Relaxed structures from a DFT study of the reaction Cl* + H* → HCl(g) (recombinative desorption) at neighbouring atoms of two dimers in one row (Si-Cl and Si-H) on otherwise clean Si(001)-2×1

They can include metastable forms and reference structures, such as a clean host or a free molecule. Learned potentials proposed many of the starting structures, and made any amorphous part.

A slab (ClH33Si112), relaxed in r2SCAN+rVV10 with the first 64 atoms held:
146
Lattice="15.3748 0 0 0 15.3748 0 0 0 22.5" pbc="T T F"
H 1.922 0.789 6
H 5.766 0.789 6
H 9.609 0.789 6
H 13.453 0.789 6
H 1.922 3.055 6
H 5.766 3.055 6
H 9.609 3.055 6
H 13.453 3.055 6
H 1.922 4.633 6
H 5.766 4.633 6
H 9.609 4.633 6
H 13.453 4.633 6
H 1.922 6.899 6
H 5.766 6.899 6
H 9.609 6.899 6
H 13.453 6.899 6
H 1.922 8.476 6
H 5.766 8.476 6
H 9.609 8.476 6
H 13.453 8.476 6
H 1.922 10.742 6
H 5.766 10.742 6
H 9.609 10.742 6
H 13.453 10.742 6
H 1.922 12.32 6
H 5.766 12.32 6
H 9.609 12.32 6
H 13.453 12.32 6
H 1.922 14.586 6
H 5.766 14.586 6
H 9.609 14.586 6
H 13.453 14.586 6
Si 1.922 1.922 6.968
Si 5.766 1.922 6.968
Si 9.609 1.922 6.968
Si 13.453 1.922 6.968
Si 1.922 5.766 6.968
Si 5.766 5.766 6.968
Si 9.609 5.766 6.968
Si 13.453 5.766 6.968
Si 1.922 9.609 6.968
Si 5.766 9.609 6.968
Si 9.609 9.609 6.968
Si 13.453 9.609 6.968
Si 1.922 13.453 6.968
Si 5.766 13.453 6.968
Si 9.609 13.453 6.968
Si 13.453 13.453 6.968
Si 0 1.922 8.327
Si 3.844 1.922 8.327
Si 7.687 1.922 8.327
Si 11.531 1.922 8.327
Si 0 5.766 8.327
Si 3.844 5.766 8.327
Si 7.687 5.766 8.327
Si 11.531 5.766 8.327
Si 0 9.609 8.327
Si 3.844 9.609 8.327
Si 7.687 9.609 8.327
Si 11.531 9.609 8.327
Si 0 13.453 8.327
Si 3.844 13.453 8.327
Si 7.687 13.453 8.327
Si 11.531 13.453 8.327
Si 3.864 0 9.685
Si 11.545 0 9.684
Si 15.318 0.002 9.674
Si 3.9 3.841 9.677
Si 7.664 3.842 9.681
Si 11.584 3.844 9.687
Si 15.352 3.843 9.687
Si 3.866 7.686 9.683
Si 7.649 7.696 9.698
Si 11.559 7.692 9.686
Si 15.321 7.685 9.677
Si 3.903 11.533 9.677
Si 7.667 11.529 9.686
Si 11.579 11.527 9.69
Si 15.357 11.53 9.684
Si 7.625 15.373 9.682
Si 1.893 0.001 10.937
Si 9.579 0.005 10.945
Si 1.949 3.844 10.939
Si 9.624 3.853 10.947
Si 1.898 7.685 10.939
Si 1.951 11.531 10.938
Si 9.613 7.72 10.972
Si 9.626 11.526 10.964
Si 13.433 0.01 11.123
Si 5.783 3.833 11.129
Si 13.474 3.845 11.145
Si 5.745 7.686 11.135
Si 13.442 7.675 11.134
Si 5.783 11.535 11.134
Si 13.475 11.522 11.136
Si 5.739 15.372 11.144
Si 1.918 1.921 12.264
Si 9.598 1.929 12.276
Si 1.922 5.764 12.27
Si 9.64 5.783 12.256
Si 1.928 9.608 12.263
Si 9.603 9.634 12.34
Si 1.924 13.454 12.264
Si 9.56 13.455 12.265
Si 13.452 1.917 12.548
Si 5.749 5.753 12.525
Si 5.747 9.609 12.535
Si 13.487 9.596 12.538
Si 13.489 13.46 12.513
Si 5.763 1.92 12.552
Si 13.445 5.763 12.556
Si 5.766 13.452 12.552
Si 7.787 5.793 13.741
Si 11.458 13.432 13.734
Si 0.105 1.813 13.801
Si 7.784 1.799 13.819
Si 3.733 2.028 13.8
Si 11.421 2.012 13.8
Si 3.738 5.652 13.803
Si 11.408 5.713 13.791
Si 0.104 5.871 13.801
Si 0.124 9.49 13.803
Si 11.493 9.519 13.829
Si 7.755 9.601 13.791
Si 3.734 9.716 13.801
Si 3.737 13.347 13.799
Si 7.791 13.511 13.801
Si 0.115 13.564 13.803
Si 2.847 -0.001 14.532
Si 10.485 0.008 14.538
Si 0.99 3.843 14.534
Si 8.716 3.807 14.537
Si 2.861 7.682 14.538
Si 0.99 11.528 14.534
Si 10.723 11.493 14.762
Si 10.858 7.631 15.029
Si 8.461 7.685 14.968
Si 8.339 11.542 14.974
Si 10.93 3.853 15.209
Si 0.624 0.002 15.265
Si 3.214 3.839 15.263
Si 0.637 7.678 15.265
Si 3.212 11.532 15.256
Si 8.271 15.341 15.257
H 7.929 11.55 16.406
Cl 7.618 7.647 16.873

A slab (ClH33Si112), relaxed in r2SCAN+rVV10 with the first 64 atoms held:
146
Lattice="15.3748 0 0 0 15.3748 0 0 0 22.5" pbc="T T F"
H 1.922 0.789 6
H 5.766 0.789 6
H 9.609 0.789 6
H 13.453 0.789 6
H 1.922 3.055 6
H 5.766 3.055 6
H 9.609 3.055 6
H 13.453 3.055 6
H 1.922 4.633 6
H 5.766 4.633 6
H 9.609 4.633 6
H 13.453 4.633 6
H 1.922 6.899 6
H 5.766 6.899 6
H 9.609 6.899 6
H 13.453 6.899 6
H 1.922 8.476 6
H 5.766 8.476 6
H 9.609 8.476 6
H 13.453 8.476 6
H 1.922 10.742 6
H 5.766 10.742 6
H 9.609 10.742 6
H 13.453 10.742 6
H 1.922 12.32 6
H 5.766 12.32 6
H 9.609 12.32 6
H 13.453 12.32 6
H 1.922 14.586 6
H 5.766 14.586 6
H 9.609 14.586 6
H 13.453 14.586 6
Si 1.922 1.922 6.968
Si 5.766 1.922 6.968
Si 9.609 1.922 6.968
Si 13.453 1.922 6.968
Si 1.922 5.766 6.968
Si 5.766 5.766 6.968
Si 9.609 5.766 6.968
Si 13.453 5.766 6.968
Si 1.922 9.609 6.968
Si 5.766 9.609 6.968
Si 9.609 9.609 6.968
Si 13.453 9.609 6.968
Si 1.922 13.453 6.968
Si 5.766 13.453 6.968
Si 9.609 13.453 6.968
Si 13.453 13.453 6.968
Si 0 1.922 8.327
Si 3.844 1.922 8.327
Si 7.687 1.922 8.327
Si 11.531 1.922 8.327
Si 0 5.766 8.327
Si 3.844 5.766 8.327
Si 7.687 5.766 8.327
Si 11.531 5.766 8.327
Si 0 9.609 8.327
Si 3.844 9.609 8.327
Si 7.687 9.609 8.327
Si 11.531 9.609 8.327
Si 0 13.453 8.327
Si 3.844 13.453 8.327
Si 7.687 13.453 8.327
Si 11.531 13.453 8.327
Si 3.899 0.003 9.675
Si 7.664 -0.001 9.682
Si 11.588 -0.002 9.684
Si 15.357 0.002 9.68
Si 3.862 3.844 9.688
Si 7.626 3.844 9.685
Si 11.543 3.842 9.688
Si 15.31 3.843 9.682
Si 3.908 7.685 9.678
Si 7.681 7.694 9.698
Si 11.591 7.691 9.689
Si 15.364 7.685 9.684
Si 3.861 11.531 9.682
Si 7.629 11.528 9.682
Si 11.553 11.53 9.681
Si 15.314 11.53 9.679
Si 1.949 0.002 10.938
Si 9.629 0.005 10.945
Si 1.89 3.845 10.94
Si 1.958 7.683 10.94
Si 1.893 11.529 10.938
Si 9.589 11.514 10.938
Si 9.578 3.857 10.951
Si 9.65 7.699 10.977
Si 5.781 0.014 11.127
Si 13.481 0.007 11.134
Si 13.423 3.843 11.14
Si 5.739 3.852 11.147
Si 5.788 7.676 11.136
Si 13.487 7.676 11.136
Si 5.738 11.524 11.135
Si 13.431 11.525 11.136
Si 9.612 13.437 12.244
Si 1.917 1.922 12.266
Si 9.603 1.923 12.276
Si 1.925 5.764 12.273
Si 9.593 5.768 12.287
Si 1.926 9.607 12.265
Si 9.607 9.638 12.317
Si 1.918 13.453 12.26
Si 5.76 1.925 12.55
Si 13.45 1.922 12.55
Si 5.749 9.598 12.537
Si 13.474 9.598 12.536
Si 5.73 13.463 12.516
Si 13.47 13.456 12.528
Si 5.782 5.768 12.567
Si 13.448 5.759 12.552
Si 7.76 13.431 13.74
Si 3.731 1.818 13.8
Si 11.42 1.821 13.802
Si 0.102 2.029 13.804
Si 7.779 2.055 13.817
Si 0.102 5.654 13.802
Si 7.818 5.722 13.808
Si 3.745 5.874 13.807
Si 11.421 5.862 13.805
Si 11.48 9.447 13.829
Si 3.735 9.494 13.806
Si 7.768 9.572 13.78
Si 0.115 9.709 13.797
Si 0.109 13.345 13.799
Si 3.725 13.565 13.8
Si 11.44 13.553 13.759
Si 0.99 0.001 14.535
Si 8.695 0.042 14.531
Si 2.851 3.849 14.538
Si 10.521 3.85 14.534
Si 0.993 7.679 14.537
Si 2.853 11.528 14.531
Si 10.735 11.492 14.552
Si 8.458 7.667 14.988
Si 8.388 11.514 14.954
Si 8.303 3.878 15.243
Si 10.915 15.359 15.238
Si 3.213 0.004 15.263
Si 0.627 3.842 15.263
Si 3.214 7.684 15.267
Si 10.883 7.657 15.266
Si 0.628 11.527 15.255
H 8.031 11.565 16.398
Cl 7.547 7.713 16.866

A slab (ClH33Si112), relaxed in r2SCAN+rVV10 with the first 64 atoms held:
146
Lattice="15.3748 0 0 0 15.3748 0 0 0 22.5" pbc="T T F"
H 1.922 0.789 6
H 5.766 0.789 6
H 9.609 0.789 6
H 13.453 0.789 6
H 1.922 3.055 6
H 5.766 3.055 6
H 9.609 3.055 6
H 13.453 3.055 6
H 1.922 4.633 6
H 5.766 4.633 6
H 9.609 4.633 6
H 13.453 4.633 6
H 1.922 6.899 6
H 5.766 6.899 6
H 9.609 6.899 6
H 13.453 6.899 6
H 1.922 8.476 6
H 5.766 8.476 6
H 9.609 8.476 6
H 13.453 8.476 6
H 1.922 10.742 6
H 5.766 10.742 6
H 9.609 10.742 6
H 13.453 10.742 6
H 1.922 12.32 6
H 5.766 12.32 6
H 9.609 12.32 6
H 13.453 12.32 6
H 1.922 14.586 6
H 5.766 14.586 6
H 9.609 14.586 6
H 13.453 14.586 6
Si 1.922 1.922 6.968
Si 5.766 1.922 6.968
Si 9.609 1.922 6.968
Si 13.453 1.922 6.968
Si 1.922 5.766 6.968
Si 5.766 5.766 6.968
Si 9.609 5.766 6.968
Si 13.453 5.766 6.968
Si 1.922 9.609 6.968
Si 5.766 9.609 6.968
Si 9.609 9.609 6.968
Si 13.453 9.609 6.968
Si 1.922 13.453 6.968
Si 5.766 13.453 6.968
Si 9.609 13.453 6.968
Si 13.453 13.453 6.968
Si 0 1.922 8.327
Si 3.844 1.922 8.327
Si 7.687 1.922 8.327
Si 11.531 1.922 8.327
Si 0 5.766 8.327
Si 3.844 5.766 8.327
Si 7.687 5.766 8.327
Si 11.531 5.766 8.327
Si 0 9.609 8.327
Si 3.844 9.609 8.327
Si 7.687 9.609 8.327
Si 11.531 9.609 8.327
Si 0 13.453 8.327
Si 3.844 13.453 8.327
Si 7.687 13.453 8.327
Si 11.531 13.453 8.327
Si 3.864 0 9.688
Si 7.628 -0.001 9.686
Si 11.544 0.002 9.689
Si 15.311 0.001 9.682
Si 3.898 3.84 9.673
Si 7.664 3.845 9.681
Si 11.588 3.845 9.684
Si 15.358 3.842 9.681
Si 3.86 7.688 9.681
Si 7.629 7.69 9.681
Si 11.553 7.689 9.682
Si 15.314 7.689 9.679
Si 3.907 11.534 9.676
Si 7.681 11.523 9.7
Si 11.588 11.526 9.692
Si 15.363 11.533 9.682
Si 1.891 -0.001 10.939
Si 1.949 3.841 10.938
Si 9.628 3.835 10.944
Si 1.893 7.689 10.938
Si 9.588 7.702 10.938
Si 1.957 11.536 10.939
Si 9.648 11.511 10.985
Si 9.579 15.36 10.954
Si 13.425 0.003 11.139
Si 5.78 3.83 11.124
Si 13.482 3.838 11.133
Si 5.738 7.696 11.133
Si 13.431 7.695 11.136
Si 5.785 11.544 11.134
Si 13.487 11.545 11.134
Si 5.741 15.367 11.148
Si 9.616 5.779 12.243
Si 1.92 1.921 12.265
Si 9.604 1.919 12.279
Si 1.919 5.765 12.262
Si 1.926 9.612 12.262
Si 9.605 9.566 12.333
Si 9.588 13.447 12.287
Si 1.926 13.455 12.272
Si 5.76 1.921 12.549
Si 5.725 5.755 12.509
Si 13.473 5.763 12.526
Si 5.745 9.624 12.533
Si 13.48 9.625 12.535
Si 13.451 13.462 12.549
Si 13.451 1.924 12.552
Si 5.784 13.451 12.567
Si 7.754 5.78 13.728
Si 0.106 1.814 13.801
Si 7.779 1.795 13.817
Si 3.733 2.028 13.801
Si 11.422 2.033 13.806
Si 3.727 5.655 13.801
Si 11.443 5.67 13.756
Si 0.11 5.873 13.799
Si 0.119 9.51 13.797
Si 3.733 9.726 13.802
Si 7.756 9.664 13.787
Si 11.491 9.778 13.831
Si 3.746 13.347 13.803
Si 11.422 13.372 13.797
Si 7.818 13.486 13.813
Si 0.105 13.567 13.802
Si 10.521 0.007 14.532
Si 0.994 3.842 14.534
Si 8.699 3.805 14.533
Si 2.856 7.693 14.531
Si 10.745 7.734 14.544
Si 0.994 11.542 14.538
Si 2.853 15.372 14.538
Si 8.393 7.707 14.911
Si 8.438 11.552 15.022
Si 10.917 3.87 15.243
Si 10.868 11.57 15.239
Si 8.302 15.343 15.233
Si 0.629 0.003 15.263
Si 3.217 3.841 15.265
Si 0.631 7.691 15.255
Si 3.216 11.537 15.266
H 7.813 11.528 16.377
Cl 7.882 7.627 16.919

A slab (ClH33Si112), relaxed in r2SCAN+rVV10 with the first 64 atoms held:
146
Lattice="15.3748 0 0 0 15.3748 0 0 0 22.5" pbc="T T F"
H 1.922 0.789 6
H 5.766 0.789 6
H 9.609 0.789 6
H 13.453 0.789 6
H 1.922 3.055 6
H 5.766 3.055 6
H 9.609 3.055 6
H 13.453 3.055 6
H 1.922 4.633 6
H 5.766 4.633 6
H 9.609 4.633 6
H 13.453 4.633 6
H 1.922 6.899 6
H 5.766 6.899 6
H 9.609 6.899 6
H 13.453 6.899 6
H 1.922 8.476 6
H 5.766 8.476 6
H 9.609 8.476 6
H 13.453 8.476 6
H 1.922 10.742 6
H 5.766 10.742 6
H 9.609 10.742 6
H 13.453 10.742 6
H 1.922 12.32 6
H 5.766 12.32 6
H 9.609 12.32 6
H 13.453 12.32 6
H 1.922 14.586 6
H 5.766 14.586 6
H 9.609 14.586 6
H 13.453 14.586 6
Si 1.922 1.922 6.968
Si 5.766 1.922 6.968
Si 9.609 1.922 6.968
Si 13.453 1.922 6.968
Si 1.922 5.766 6.968
Si 5.766 5.766 6.968
Si 9.609 5.766 6.968
Si 13.453 5.766 6.968
Si 1.922 9.609 6.968
Si 5.766 9.609 6.968
Si 9.609 9.609 6.968
Si 13.453 9.609 6.968
Si 1.922 13.453 6.968
Si 5.766 13.453 6.968
Si 9.609 13.453 6.968
Si 13.453 13.453 6.968
Si 0 1.922 8.327
Si 3.844 1.922 8.327
Si 7.687 1.922 8.327
Si 11.531 1.922 8.327
Si 0 5.766 8.327
Si 3.844 5.766 8.327
Si 7.687 5.766 8.327
Si 11.531 5.766 8.327
Si 0 9.609 8.327
Si 3.844 9.609 8.327
Si 7.687 9.609 8.327
Si 11.531 9.609 8.327
Si 0 13.453 8.327
Si 3.844 13.453 8.327
Si 7.687 13.453 8.327
Si 11.531 13.453 8.327
Si 3.864 0.001 9.685
Si 11.545 0 9.684
Si 15.319 0.002 9.674
Si 3.9 3.841 9.677
Si 7.665 3.842 9.681
Si 11.585 3.844 9.688
Si 15.351 3.843 9.688
Si 3.866 7.686 9.683
Si 7.649 7.697 9.699
Si 11.559 7.692 9.686
Si 15.322 7.685 9.677
Si 3.902 11.532 9.677
Si 7.664 11.529 9.684
Si 11.578 11.527 9.689
Si 15.356 11.529 9.684
Si 7.625 15.372 9.682
Si 1.894 0.001 10.938
Si 9.579 0.007 10.945
Si 1.949 3.844 10.94
Si 9.626 3.854 10.947
Si 1.898 7.684 10.94
Si 1.95 11.531 10.938
Si 9.614 7.72 10.973
Si 9.623 11.525 10.959
Si 13.434 0.011 11.122
Si 5.784 3.834 11.129
Si 13.473 3.846 11.147
Si 5.745 7.684 11.136
Si 13.443 7.673 11.133
Si 5.782 11.534 11.134
Si 13.474 11.52 11.137
Si 5.738 15.372 11.143
Si 1.919 1.922 12.265
Si 9.598 1.93 12.278
Si 1.922 5.764 12.271
Si 9.643 5.782 12.258
Si 1.927 9.608 12.263
Si 9.602 9.638 12.339
Si 1.924 13.454 12.263
Si 9.557 13.453 12.26
Si 13.453 1.916 12.549
Si 5.751 5.753 12.528
Si 5.746 9.608 12.536
Si 13.485 9.594 12.538
Si 5.763 13.452 12.55
Si 13.491 13.46 12.511
Si 5.763 1.921 12.552
Si 13.442 5.763 12.56
Si 7.791 5.794 13.742
Si 11.459 13.438 13.729
Si 0.106 1.813 13.802
Si 7.784 1.802 13.819
Si 3.734 2.028 13.801
Si 11.423 2.013 13.803
Si 3.739 5.651 13.804
Si 11.404 5.724 13.796
Si 0.103 5.871 13.801
Si 0.122 9.489 13.803
Si 11.492 9.495 13.831
Si 7.755 9.593 13.791
Si 3.733 9.715 13.801
Si 3.736 13.345 13.799
Si 7.789 13.511 13.798
Si 0.116 13.563 13.803
Si 2.85 -0.001 14.534
Si 10.479 0.012 14.539
Si 0.99 3.844 14.536
Si 8.716 3.808 14.54
Si 2.861 7.681 14.539
Si 0.989 11.527 14.533
Si 10.709 11.483 14.712
Si 8.472 7.683 14.974
Si 8.333 11.539 14.968
Si 10.872 7.626 15.079
Si 10.931 3.856 15.208
Si 0.627 0.002 15.265
Si 3.214 3.839 15.264
Si 0.637 7.678 15.265
Si 3.211 11.531 15.257
Si 8.265 15.341 15.256
H 7.946 11.548 16.407
Cl 7.604 7.646 16.869

A slab (ClH33Si112), relaxed in r2SCAN+rVV10 with the first 64 atoms held:
146
Lattice="15.3748 0 0 0 15.3748 0 0 0 22.5" pbc="T T F"
H 1.922 0.789 6
H 5.766 0.789 6
H 9.609 0.789 6
H 13.453 0.789 6
H 1.922 3.055 6
H 5.766 3.055 6
H 9.609 3.055 6
H 13.453 3.055 6
H 1.922 4.633 6
H 5.766 4.633 6
H 9.609 4.633 6
H 13.453 4.633 6
H 1.922 6.899 6
H 5.766 6.899 6
H 9.609 6.899 6
H 13.453 6.899 6
H 1.922 8.476 6
H 5.766 8.476 6
H 9.609 8.476 6
H 13.453 8.476 6
H 1.922 10.742 6
H 5.766 10.742 6
H 9.609 10.742 6
H 13.453 10.742 6
H 1.922 12.32 6
H 5.766 12.32 6
H 9.609 12.32 6
H 13.453 12.32 6
H 1.922 14.586 6
H 5.766 14.586 6
H 9.609 14.586 6
H 13.453 14.586 6
Si 1.922 1.922 6.968
Si 5.766 1.922 6.968
Si 9.609 1.922 6.968
Si 13.453 1.922 6.968
Si 1.922 5.766 6.968
Si 5.766 5.766 6.968
Si 9.609 5.766 6.968
Si 13.453 5.766 6.968
Si 1.922 9.609 6.968
Si 5.766 9.609 6.968
Si 9.609 9.609 6.968
Si 13.453 9.609 6.968
Si 1.922 13.453 6.968
Si 5.766 13.453 6.968
Si 9.609 13.453 6.968
Si 13.453 13.453 6.968
Si 0 1.922 8.327
Si 3.844 1.922 8.327
Si 7.687 1.922 8.327
Si 11.531 1.922 8.327
Si 0 5.766 8.327
Si 3.844 5.766 8.327
Si 7.687 5.766 8.327
Si 11.531 5.766 8.327
Si 0 9.609 8.327
Si 3.844 9.609 8.327
Si 7.687 9.609 8.327
Si 11.531 9.609 8.327
Si 0 13.453 8.327
Si 3.844 13.453 8.327
Si 7.687 13.453 8.327
Si 11.531 13.453 8.327
Si 3.864 0 9.687
Si 7.627 -0.001 9.686
Si 11.543 0.001 9.687
Si 15.315 0.002 9.678
Si 3.9 3.841 9.677
Si 7.669 3.843 9.684
Si 11.586 3.845 9.688
Si 15.354 3.843 9.686
Si 3.863 7.687 9.683
Si 7.639 7.69 9.688
Si 11.556 7.689 9.682
Si 15.318 7.686 9.679
Si 3.903 11.533 9.677
Si 7.667 11.53 9.685
Si 11.582 11.529 9.687
Si 15.358 11.531 9.684
Si 1.892 0.001 10.939
Si 1.95 3.843 10.94
Si 1.895 7.686 10.94
Si 1.952 11.532 10.94
Si 9.579 -0.002 10.955
Si 9.631 3.849 10.954
Si 9.6 7.703 10.951
Si 9.628 11.527 10.955
Si 13.429 0.008 11.131
Si 5.785 3.832 11.128
Si 13.476 3.844 11.145
Si 5.744 7.688 11.134
Si 13.436 7.68 11.135
Si 5.783 11.538 11.134
Si 13.477 11.53 11.136
Si 5.74 15.371 11.146
Si 1.92 1.922 12.266
Si 9.605 1.925 12.283
Si 1.923 5.765 12.268
Si 9.641 5.783 12.266
Si 1.926 9.609 12.265
Si 9.61 9.613 12.291
Si 9.573 13.447 12.272
Si 1.924 13.454 12.266
Si 5.744 5.753 12.523
Si 5.752 9.613 12.533
Si 13.475 9.605 12.536
Si 13.473 13.461 12.528
Si 5.764 1.921 12.554
Si 13.453 1.92 12.553
Si 13.453 5.764 12.554
Si 5.772 13.452 12.557
Si 7.78 5.782 13.742
Si 0.107 1.813 13.804
Si 7.785 1.802 13.824
Si 3.734 2.029 13.802
Si 11.427 2.027 13.813
Si 3.736 5.653 13.804
Si 11.422 5.692 13.799
Si 0.108 5.871 13.802
Si 0.116 9.497 13.8
Si 7.779 9.62 13.767
Si 11.454 9.61 13.782
Si 3.738 9.719 13.8
Si 3.74 13.346 13.8
Si 11.44 13.423 13.756
Si 7.803 13.504 13.806
Si 0.111 13.564 13.803
Si 10.496 0.024 14.545
Si 0.992 3.843 14.537
Si 8.721 3.805 14.543
Si 2.862 7.687 14.537
Si 0.99 11.53 14.534
Si 2.852 15.373 14.536
Si 10.82 7.665 14.91
Si 10.766 11.526 14.945
Si 8.428 7.692 14.955
Si 8.367 11.544 14.991
Si 10.935 3.856 15.242
Si 8.282 15.345 15.248
Si 0.628 0.001 15.266
Si 3.216 3.84 15.266
Si 0.638 7.684 15.261
Si 3.213 11.533 15.259
H 7.859 11.522 16.392
Cl 7.642 7.668 16.879

A slab (H32Si112), relaxed in r2SCAN+rVV10 with the first 64 atoms held:
144
Lattice="15.3748 0 0 0 15.3748 0 0 0 22.5" pbc="T T F"
H 1.922 0.789 6
H 5.766 0.789 6
H 9.609 0.789 6
H 13.453 0.789 6
H 1.922 3.055 6
H 5.766 3.055 6
H 9.609 3.055 6
H 13.453 3.055 6
H 1.922 4.633 6
H 5.766 4.633 6
H 9.609 4.633 6
H 13.453 4.633 6
H 1.922 6.899 6
H 5.766 6.899 6
H 9.609 6.899 6
H 13.453 6.899 6
H 1.922 8.476 6
H 5.766 8.476 6
H 9.609 8.476 6
H 13.453 8.476 6
H 1.922 10.742 6
H 5.766 10.742 6
H 9.609 10.742 6
H 13.453 10.742 6
H 1.922 12.32 6
H 5.766 12.32 6
H 9.609 12.32 6
H 13.453 12.32 6
H 1.922 14.586 6
H 5.766 14.586 6
H 9.609 14.586 6
H 13.453 14.586 6
Si 1.922 1.922 6.968
Si 5.766 1.922 6.968
Si 9.609 1.922 6.968
Si 13.453 1.922 6.968
Si 1.922 5.766 6.968
Si 5.766 5.766 6.968
Si 9.609 5.766 6.968
Si 13.453 5.766 6.968
Si 1.922 9.609 6.968
Si 5.766 9.609 6.968
Si 9.609 9.609 6.968
Si 13.453 9.609 6.968
Si 1.922 13.453 6.968
Si 5.766 13.453 6.968
Si 9.609 13.453 6.968
Si 13.453 13.453 6.968
Si 0 1.922 8.327
Si 3.844 1.922 8.327
Si 7.687 1.922 8.327
Si 11.531 1.922 8.327
Si 0 5.766 8.327
Si 3.844 5.766 8.327
Si 7.687 5.766 8.327
Si 11.531 5.766 8.327
Si 0 9.609 8.327
Si 3.844 9.609 8.327
Si 7.687 9.609 8.327
Si 11.531 9.609 8.327
Si 0 13.453 8.327
Si 3.844 13.453 8.327
Si 7.687 13.453 8.327
Si 11.531 13.453 8.327
Si 3.864 0.001 9.686
Si 7.628 0.001 9.682
Si 11.549 0.003 9.68
Si 15.317 0.002 9.677
Si 3.902 3.841 9.677
Si 7.669 3.841 9.681
Si 11.59 3.843 9.683
Si 15.355 3.843 9.686
Si 3.865 7.687 9.686
Si 7.642 7.689 9.691
Si 11.551 7.687 9.685
Si 15.314 7.686 9.68
Si 3.904 11.532 9.681
Si 7.668 11.531 9.685
Si 11.576 11.53 9.691
Si 15.354 11.531 9.686
Si 1.893 0 10.939
Si 9.585 0.002 10.939
Si 1.95 3.843 10.939
Si 9.633 3.841 10.94
Si 1.894 7.686 10.939
Si 1.95 11.532 10.939
Si 9.597 7.693 10.963
Si 9.621 11.525 10.964
Si 5.741 -0.001 11.143
Si 13.431 0.01 11.128
Si 5.787 3.834 11.129
Si 13.478 3.844 11.143
Si 5.746 7.687 11.139
Si 13.431 7.68 11.139
Si 5.788 11.539 11.139
Si 13.472 11.531 11.139
Si 1.922 1.922 12.266
Si 9.609 1.921 12.271
Si 1.92 5.764 12.267
Si 9.642 5.76 12.263
Si 1.922 9.609 12.264
Si 9.609 9.609 12.304
Si 1.923 13.454 12.267
Si 9.577 13.46 12.264
Si 5.745 5.753 12.53
Si 5.747 9.613 12.543
Si 13.471 9.605 12.543
Si 13.473 13.466 12.53
Si 5.765 1.923 12.551
Si 13.453 1.921 12.551
Si 13.449 5.761 12.557
Si 5.769 13.458 12.557
Si 0.107 1.814 13.802
Si 7.791 1.806 13.811
Si 3.736 2.029 13.803
Si 11.428 2.036 13.811
Si 3.733 5.653 13.804
Si 11.418 5.659 13.8
Si 7.781 5.769 13.754
Si 0.106 5.871 13.802
Si 0.114 9.498 13.802
Si 7.769 9.603 13.791
Si 11.449 9.614 13.791
Si 3.73 9.721 13.802
Si 3.738 13.348 13.802
Si 11.437 13.449 13.754
Si 0.111 13.565 13.803
Si 7.8 13.562 13.801
Si 2.851 0.001 14.537
Si 10.489 0.045 14.543
Si 0.992 3.843 14.537
Si 8.73 3.799 14.542
Si 2.855 7.686 14.535
Si 0.988 11.532 14.535
Si 8.435 11.569 14.842
Si 10.789 7.65 14.851
Si 8.47 7.674 14.911
Si 10.751 11.544 14.912
Si 0.628 0.003 15.265
Si 8.275 -0.001 15.273
Si 3.215 3.841 15.265
Si 10.944 3.845 15.27
Si 0.633 7.683 15.262
Si 3.211 11.535 15.261
